Relaxed structures: amorphous Al79La21 oxynitride with 20% N

A learned potential made each cell by melting and quenching, and DFT then relaxed it at 0 K.

A cell of the glass, with its volume free (Al35La9N12O48), relaxed in r2SCAN+rVV10:
104
Lattice="10.8695 0 0 0 10.8695 0 0 0 10.8695" pbc="T T T"
Al 8.109 5.16 0.202
O 3.613 6.022 0.241
La 2.369 10.002 0.221
O 6.888 1.173 0.354
O 8.264 9.013 0.498
O 0.157 10.521 0.64
O 0.57 2.805 0.703
O 3.117 3.19 0.724
Al 4.285 4.498 0.79
Al 1.865 6.072 0.794
N 0.707 7.473 0.784
La 9.527 1.479 0.983
Al 6.51 2.778 1.066
O 5.938 9.667 1.223
Al 5.256 0.482 1.314
O 7.498 6.442 1.274
O 3.683 8.36 1.331
N 8.078 3.659 1.415
Al 1.814 3.209 1.891
Al 7.354 8.199 1.867
O 1.86 4.968 2.172
O 5.557 1.933 2.338
O 5.007 4.904 2.32
La 10.476 9.006 2.297
O 3.749 10.704 2.305
Al 6.467 5.83 2.577
Al 4.735 9.148 2.711
O 5.792 7.521 2.816
O 2.133 2.108 3.257
Al 8.266 3.555 3.296
N 8.358 8.271 3.424
Al 2.509 0.302 3.452
La 3.401 6.094 3.563
O 9.312 0.002 3.836
N 1.271 9.871 3.794
N 6.063 10.363 3.834
N 7.35 5.034 3.92
Al 5.836 1.375 4.049
O 9.937 3.599 3.972
Al 7.847 9.944 4.128
O 7.488 2.221 4.241
La 9.521 6.19 4.229
O 3.756 8.42 4.208
O 1.28 7.02 4.76
Al 2.96 2.652 4.894
O 2.452 4.433 4.913
Al 2.093 8.616 4.854
O 3.196 0.604 5.006
N 4.876 2.71 5.147
Al 6.098 4.251 5.11
O 4.981 5.634 5.346
La 5.97 7.892 5.34
Al 10.744 3.255 5.559
La 10.823 0.038 5.655
Al 7.886 2.287 6.017
Al 1.596 5.631 5.952
O 1.471 2.411 6.051
O 10.845 4.934 6.141
O 8.58 6.76 6.113
O 7.667 9.486 6.066
O 7.275 3.896 6.409
Al 3.573 10.501 6.436
N 9.607 2.152 6.539
O 6.615 1.202 6.621
O 2.285 9.205 6.596
O 5.062 9.685 6.719
Al 8.738 8.283 6.907
O 10.092 9.321 7.04
Al 5.07 2.255 7.055
Al 4.396 5.66 7.084
N 2.722 6.32 7.168
Al 6.57 10.403 7.232
O 3.574 1.149 7.371
O 5.632 6.833 7.56
Al 1.988 1.856 7.732
O 4.915 4.075 7.718
La 9.037 4.853 7.886
Al 2.159 7.828 8.018
O 0.712 0.716 8.094
Al 10.128 1.805 8.33
O 8.208 7.762 8.503
O 0.007 3.343 8.723
O 0.517 7.613 8.72
O 5.517 1.973 8.816
O 7.787 3.022 8.934
Al 6.681 7.012 8.909
Al 6.171 3.788 9.041
N 7.071 10.356 8.95
O 2.553 2.681 9.197
Al 7.34 1.282 9.429
O 3.113 8.388 9.446
La 9.782 9.611 9.44
O 7.026 5.385 9.517
N 9.239 1.002 9.678
Al 1.174 3.514 10.022
Al 4.126 2.293 10.09
Al 0.115 6.609 10.111
O 1.28 5.235 10.226
O 9.506 5.675 10.158
O 5.847 7.899 10.184
Al 6.744 9.47 10.475
N 5.44 3.577 10.701
Al 4.165 7.635 10.665
O 4.133 0.686 10.8

A cell of the glass, with its volume free (Al32La9N11O45), relaxed in r2SCAN+rVV10:
97
Lattice="10.546 0 0 0 10.546 0 0 0 10.546" pbc="T T T"
N 2.788 3.627 0.048
O 5.659 4.381 0.088
O 3.747 0.71 0.27
N 9.07 1.069 0.273
O 1.008 5.956 0.304
Al 7.903 7.228 0.288
La 8.301 3.822 0.561
O 1.29 1.341 0.827
O 8.231 8.86 0.806
Al 7.727 0.02 0.915
Al 1.154 4.239 0.996
Al 2.935 2.025 1.192
O 5.152 8.675 1.275
Al 4.147 4.458 1.362
Al 4.135 7.212 1.408
O 0.323 8.543 1.376
Al 10.28 1.612 1.647
Al 1.109 6.978 1.712
O 7.836 6.284 1.766
O 10.39 3.423 1.94
O 4.432 2.812 2.06
O 2.663 7.662 2.119
O 2.414 4.763 2.339
O 4.97 5.911 2.284
N 7.056 0.1 2.577
La 1.987 9.894 2.618
O 7.789 3.087 2.664
Al 5.703 9.478 2.812
Al 6.528 6.357 2.947
O 0.227 6.248 3.033
O 2.505 1.757 3.144
La 9.151 8.673 3.079
N 10.378 0.804 3.327
Al 7.193 1.665 3.471
O 4.23 9.909 3.642
O 6.469 8.04 3.673
Al 4.115 2.375 3.845
Al 2.189 4.685 4.13
La 9.074 4.418 4.151
O 0.763 8.69 4.156
Al 1.141 1.831 4.399
O 6.999 5.549 4.364
O 5.799 2.14 4.468
Al 0.668 7.006 4.605
O 0.853 3.578 4.678
O 3.687 3.903 4.653
Al 9.618 0.629 5.027
O 8.13 1.562 5.008
O 9.503 6.89 5.104
O 3.562 1.363 5.386
O 8.785 9.66 5.443
Al 4.181 10.25 5.374
N 1.828 5.951 5.504
Al 6.248 8.046 5.51
O 5.859 9.766 5.807
La 5.418 4.935 5.938
N 0.578 0.988 6.019
O 4.833 7.174 5.954
Al 6.697 2.14 6.103
O 7.601 3.699 6.162
O 2.839 9.493 6.213
Al 9.321 8.144 6.285
Al 3.476 2.373 6.809
Al 1.109 4.782 6.759
Al 7.488 9.938 6.846
Al 1.228 10.031 6.848
N 7.556 8.005 6.874
O 5.174 2.865 7.025
O 0.321 8.446 7.055
O 2.121 3.416 7.237
La 3.023 7.494 7.306
O 6.87 0.946 7.425
O 9.946 4.65 7.487
Al 8.199 4.078 7.749
O 6.921 5.336 8.149
O 8.778 10.18 8.202
O 3.444 1.398 8.273
O 4.204 5.35 8.278
Al 7.58 6.966 8.348
O 1.538 5.741 8.382
N 1.447 10.249 8.721
La 0.827 2.059 8.802
Al 8.025 1.014 9.035
N 7.842 2.83 9.011
O 4.182 9.116 9.057
Al 10.506 5.555 9.263
Al 3.144 10.516 9.289
La 5.29 2.328 9.428
Al 2.856 5.107 9.47
Al 5.488 5.752 9.478
N 9.083 6.712 9.471
N 6.396 7.381 9.737
La 10.252 9.084 9.683
O 6.583 0.058 10.034
O 10.519 3.935 10.016
Al 5.599 9.028 10.072
O 3.839 6.228 10.533

A cell of the glass, with its volume free (Al35La9N12O48), relaxed in r2SCAN+rVV10:
104
Lattice="10.8354 0 0 0 10.8354 0 0 0 10.8354" pbc="T T T"
O 3.264 3.067 0.108
N 1.774 9.388 0.053
O 8.595 3.713 0.43
Al 2.554 4.643 0.367
La 10.727 2.815 0.669
O 4.354 8.198 0.716
O 9.31 7.553 0.915
Al 5.592 6.406 1.07
O 10.413 0.459 1.211
Al 5.165 3.891 1.164
N 3.97 5.41 1.244
O 5.73 10.758 1.198
La 3.036 1.072 1.317
O 1.065 4.958 1.4
Al 2.741 8.685 1.414
Al 7.403 0.667 1.624
O 6.593 7.816 1.607
Al 5.398 9.165 1.999
Al 8.033 3.879 2.108
N 6.501 5.016 2.087
Al 8.266 8.23 2.165
O 1.428 2.413 2.285
O 4.785 2.579 2.268
N 8.186 10.038 2.325
O 2.134 7.317 2.411
O 3.58 9.816 2.449
Al 9.93 10.482 2.662
N 7.553 2.111 2.794
Al 3.141 5.834 2.824
N 9.668 3.754 3.035
Al 0.315 4.829 3.112
O 0.351 9.347 3.149
Al 5.898 2.296 3.61
Al 0.861 7.754 3.681
O 2.999 1.089 3.784
O 2.085 4.467 3.78
O 5.511 9.216 3.772
Al 2.067 2.559 3.928
Al 5.959 5.373 3.878
O 8.565 7.952 3.878
Al 9.061 2.283 3.996
N 10.686 6.297 4.048
Al 4.212 10.554 4.032
O 9.787 0.665 4.095
N 4.241 5.977 4.264
O 5.539 0.866 4.557
O 6.147 3.743 4.614
Al 8.94 6.37 4.604
O 7.154 6.178 4.885
La 7.533 9.881 4.861
O 1.715 8.1 5.182
O 0.956 2.344 5.252
Al 3.072 4.885 5.302
La 1.001 10.476 5.324
O 3.346 10.07 5.483
O 3.791 3.317 5.709
O 8.914 2.525 5.83
La 3.952 7.825 6.074
Al 5.41 3.819 6.228
O 8.999 5.763 6.405
Al 10.612 2.659 6.486
O 10.25 9.364 6.536
O 5.582 9.72 6.612
N 2.424 5.688 6.747
Al 7.283 6.256 6.748
La 0.375 6.857 6.811
La 4.318 0.829 6.89
O 5.686 5.438 6.955
O 6.148 2.51 7.122
Al 7.834 1.958 7.207
O 7.436 7.946 7.318
N 7.971 0.141 7.382
O 10.804 1.151 7.491
O 10.77 4.04 7.516
Al 6.829 9.575 7.795
Al 9.703 10.473 7.789
O 2.243 10.607 8.033
Al 2.449 4.477 8.119
Al 9.214 4.744 8.098
O 2.587 2.589 8.226
Al 1.467 1.277 8.489
O 7.535 5.454 8.492
O 8.459 3.012 8.558
O 4.181 4.383 8.611
O 3.776 8.334 8.64
O 1.126 7.899 8.66
Al 5.799 5.072 8.942
Al 2.26 9.136 9.041
O 9.898 6.087 9.089
O 9.966 9.89 9.44
O 4.722 1.096 9.488
Al 4.3 2.841 9.51
N 6.352 9.382 9.557
O 1.776 5.032 9.696
La 8.124 7.541 9.75
Al 4.984 8.208 9.838
Al 7.547 2.914 10.114
O 5.745 6.573 10.053
O 1.044 1.192 10.157
Al 6.038 0.189 10.251
N 5.891 3.642 10.265
La 0.512 6.909 10.637
O 7.446 1.217 10.706
Al 0.253 10.478 10.653

A cell of the glass, with its volume free (Al33La9N12O45), relaxed in r2SCAN+rVV10:
99
Lattice="10.8035 0 0 0 10.8035 0 0 0 10.8035" pbc="T T T"
Al 1.213 2.883 0.013
O 9.942 10.212 0.062
Al 6.898 0.733 0.24
O 10.238 2.441 0.152
La 2.839 10.409 0.156
O 4.486 4.179 0.416
O 9.849 5.006 0.512
Al 2.923 5.083 0.528
Al 8.623 9.081 0.487
La 5.416 7.933 0.588
O 5.307 1.446 0.709
N 6.96 9.737 0.753
N 1.583 4.09 1.345
O 2.994 6.661 1.295
O 7.77 1.843 1.422
Al 9.466 2.196 1.78
N 1.477 9.405 1.814
Al 10.616 10.176 1.782
O 4.177 9.516 1.927
Al 0.025 4.846 2.096
Al 1.692 7.603 2.089
O 9.351 8.896 2.101
La 6.04 3.54 2.181
O 0.145 6.658 2.174
N 10.486 0.989 2.61
O 5.424 6.626 2.678
O 9.471 3.803 2.802
Al 2.289 3.712 3.019
La 6.301 10.518 3.029
Al 9.636 7.514 3.119
O 3.803 4.541 3.174
Al 2.921 9.577 3.278
O 2.466 1.981 3.38
Al 3.805 6.352 3.471
N 8.233 6.494 3.581
O 5.382 1.99 3.683
N 2.51 7.747 3.79
Al 0.907 1.14 3.918
O 0.98 4.561 3.893
Al 6.57 7.127 3.907
Al 8.616 4.827 4.132
O 7.122 3.958 4.216
O 8.107 10.726 4.316
Al 3.867 1.442 4.366
O 4.221 10.498 4.364
O 10.311 8.125 4.584
N 1.614 10.383 4.563
N 6.188 8.635 4.74
Al 1.147 8.546 4.858
La 8.697 1.787 5.232
O 0.295 2.234 5.195
O 4.306 6.1 5.152
Al 0.433 3.97 5.49
O 9.482 4.444 5.747
La 5.362 3.948 5.755
Al 5.022 9.619 5.817
O 3.711 2.312 5.85
La 8.365 9.066 5.921
Al 1.806 10.463 6.41
O 1.231 8.818 6.597
Al 3.609 6.542 6.671
O 9.107 0.279 6.844
O 7.279 3.112 6.847
O 3.527 10.248 6.84
O 1.367 4.292 6.933
O 6.182 10.413 6.859
O 4.581 7.961 7.244
N 7.498 6.186 7.263
Al 8.411 4.603 7.393
O 4.674 5.435 7.547
O 2.063 6.658 7.454
O 1.162 0.727 7.633
La 2.596 2.442 7.847
Al 5.989 6.913 7.975
O 9.936 8.212 8.026
Al 0.937 7.976 8.177
Al 3.658 9.167 8.208
Al 6.904 2.407 8.488
Al 1.452 5.297 8.507
Al 8.519 7.245 8.492
O 7.078 8.431 8.472
Al 6.396 10.109 8.572
O 8.537 3.235 8.84
O 9.452 5.521 8.829
La 9.868 0.629 8.86
N 5.201 3.04 8.898
O 2.163 9 9.08
N 7.284 0.767 9.26
O 0.664 3.792 9.324
Al 4.731 4.82 9.25
O 4.804 9.696 9.424
O 2.929 4.982 9.515
O 0.817 6.688 9.584
O 5.58 6.347 9.666
Al 9.758 3.923 9.88
N 2.633 1.882 10.315
Al 10.086 6.42 10.333
O 8.756 7.544 10.399
Al 4.371 2.483 10.467

A cell of the glass, with its volume free (Al32La9N11O45), relaxed in r2SCAN+rVV10:
97
Lattice="10.5795 0 0 0 10.5795 0 0 0 10.5795" pbc="T T T"
Al 7.695 3.038 0.239
O 8.28 4.695 0.314
O 0.219 6.018 0.322
O 0.542 10.395 0.461
O 4.87 10.558 0.677
Al 9.138 6.165 0.782
Al 1.758 5.741 1.149
La 8.767 10.504 1.244
O 5.132 4.886 1.501
O 1.785 4.069 1.563
Al 2.996 8.376 1.613
N 6.8 2.279 1.655
Al 5.178 3.128 1.684
O 4.628 7.72 1.7
Al 1.229 10.528 2.097
O 1.896 7.135 2.191
O 7.253 9.076 2.179
O 1.066 1.654 2.263
O 8.9 6.593 2.513
O 3.946 2.389 2.713
Al 2.219 2.865 2.675
Al 4.884 6.217 2.65
N 2.745 9.76 2.869
La 5.409 10.49 2.889
O 10.318 10.007 2.955
O 9.148 3.604 3.101
Al 7.61 2.788 3.219
Al 7.638 7.786 3.329
Al 9.326 5.218 3.716
N 6.266 6.664 3.749
O 3.731 5.505 3.815
La 0.583 8.011 3.963
O 0.414 5.608 4.054
O 7.955 1.288 4.183
O 1.796 3.047 4.34
N 6.425 3.478 4.445
O 8.73 8.176 4.733
La 10.385 1.434 4.813
O 6.426 9.114 4.845
Al 2.961 9.82 4.755
Al 6.614 5.268 4.958
La 4.083 3.118 5.114
Al 1.163 4.491 5.16
Al 5.475 7.699 5.178
O 4.239 0.394 5.349
O 1.286 10.02 5.335
N 8.438 5.478 5.35
Al 3.511 6.219 5.422
N 3.579 8.13 5.4
Al 7.066 2.066 5.648
Al 7.893 9.471 5.876
O 10.553 3.648 6.074
N 5.34 6.042 6.15
Al 8.979 7.033 6.218
N 2.454 5.051 6.297
O 0.137 7.53 6.384
O 9.507 10.246 6.354
O 6.998 0.356 6.526
Al 9.033 4.265 6.647
O 5.611 2.344 6.72
O 8.334 2.668 6.675
Al 5.252 0.401 6.99
Al 0.401 9.286 7.002
O 2.753 2.221 7.07
O 8.021 8.155 7.256
Al 3.477 8.643 7.28
Al 2.52 3.848 7.666
O 5.024 9.34 7.692
N 2.089 9.725 7.85
Al 4.831 5.926 7.891
Al 2.016 0.974 8.029
O 8.794 5.384 8.004
O 3.498 7.083 8.077
La 8.677 0.98 8.298
O 0.32 1.354 8.288
O 4.228 4.203 8.298
Al 5.465 2.871 8.43
O 5.114 1.147 8.715
La 1.216 6.487 8.685
N 10.45 8.725 8.814
O 1.327 4.146 8.863
Al 8.699 8.368 8.961
O 6.976 3.365 9.192
Al 7.562 5.406 9.336
N 5.803 5.997 9.43
Al 1.32 9.536 9.677
O 7.748 9.698 9.693
O 2.533 1.185 9.751
La 5.538 8.497 10.049
O 8.262 7.063 10.09
Al 4.206 1.201 10.215
Al 4.506 4.949 10.361
O 9.012 1.929 10.497
La 0.696 2.616 10.458
O 2.983 5.784 10.473
O 2.634 8.698 10.506
O 4.541 2.974 10.563

A cell of the glass, with its volume free (Al33La8N11O45), relaxed in r2SCAN+rVV10:
97
Lattice="10.6489 0 0 0 10.6489 0 0 0 10.6489" pbc="T T T"
Al 10.002 2.777 0.334
La 2.46 1.618 0.386
O 1.721 5.229 0.424
Al 3.674 8.763 0.524
Al 5.668 0.038 0.561
O 8.722 1.554 0.774
Al 0.56 9.432 0.918
Al 7.037 2.258 0.978
O 7.406 3.949 0.976
O 3.647 3.426 1.363
O 2.141 8.71 1.354
O 0.964 0.389 1.584
N 7.465 7.587 1.648
O 5.061 9.142 1.613
O 9.962 5.814 1.747
O 0.211 3.023 1.787
Al 2.735 4.894 1.768
N 5.845 1.343 2.12
O 10.116 8.789 2.144
O 3.673 6.29 2.239
La 5.95 5.816 2.333
Al 9.135 7.334 2.305
Al 4.615 2.622 2.569
Al 6.536 8.807 2.626
Al 0.028 4.421 2.817
La 9.849 0.365 3.207
O 1.836 4.503 3.288
O 5.488 3.857 3.38
La 2.88 8.041 3.507
O 7.438 10.138 3.477
O 3.303 2.003 3.65
Al 6.22 0.73 3.832
O 5.551 7.828 3.788
O 8.925 6.898 3.983
N 9.751 4.087 4.312
Al 2.601 3.469 4.559
Al 3.231 0.527 4.659
O 1.822 10.157 4.688
O 1.152 7.191 4.761
N 4.918 10.46 4.767
Al 8.696 5.353 4.945
O 6.217 2.058 5.149
Al 5.712 3.867 5.114
O 9.33 1.368 5.164
Al 10.113 7.5 5.173
Al 5.39 8.724 5.29
O 9.996 9.25 5.34
O 7.011 5.046 5.406
O 1.366 2.624 5.525
Al 10.212 2.855 5.555
N 3.915 4.152 5.654
O 3.927 8.116 6.087
O 6.83 8.556 6.21
Al 0.851 9.752 6.154
Al 5.14 1.241 6.34
O 9.454 6.298 6.306
O 3.362 1.077 6.355
La 2.355 6.467 6.664
La 8.238 10.357 6.678
O 0.471 0.657 7.079
Al 1.949 1.796 7.1
O 10.147 3.415 7.294
Al 3.998 3.897 7.481
La 7.443 6.728 7.457
O 5.871 0.245 7.606
O 5.227 2.628 7.621
N 1.297 8.649 7.563
O 2.328 3.296 8.021
O 4.331 5.49 8.104
O 8.894 8.535 8.074
La 3.727 9.516 8.15
Al 8.788 3.266 8.462
O 1.289 5.627 8.492
N 8.265 1.482 8.622
Al 6.397 1.667 8.626
Al 0.685 3.958 8.646
O 7.327 4.257 8.554
O 2.339 0.729 8.715
Al 10.503 8.489 8.76
Al 0.588 0.523 8.863
O 6.03 7.718 9.19
Al 4.76 6.504 9.459
O 0.491 2.105 9.721
N 9.799 4.188 9.815
N 3.329 7.58 9.797
Al 1.825 6.534 9.939
N 10.364 10.001 9.93
O 8.224 6.445 10.041
Al 8.616 0.243 10.082
O 0.194 7.312 10.123
Al 7.192 4.922 10.178
O 5.935 1.723 10.304
Al 7.269 8.067 10.491
O 4.013 10.392 10.47
O 5.601 5.537 10.634
Al 9.861 5.846 10.592
N 7.218 9.896 10.604
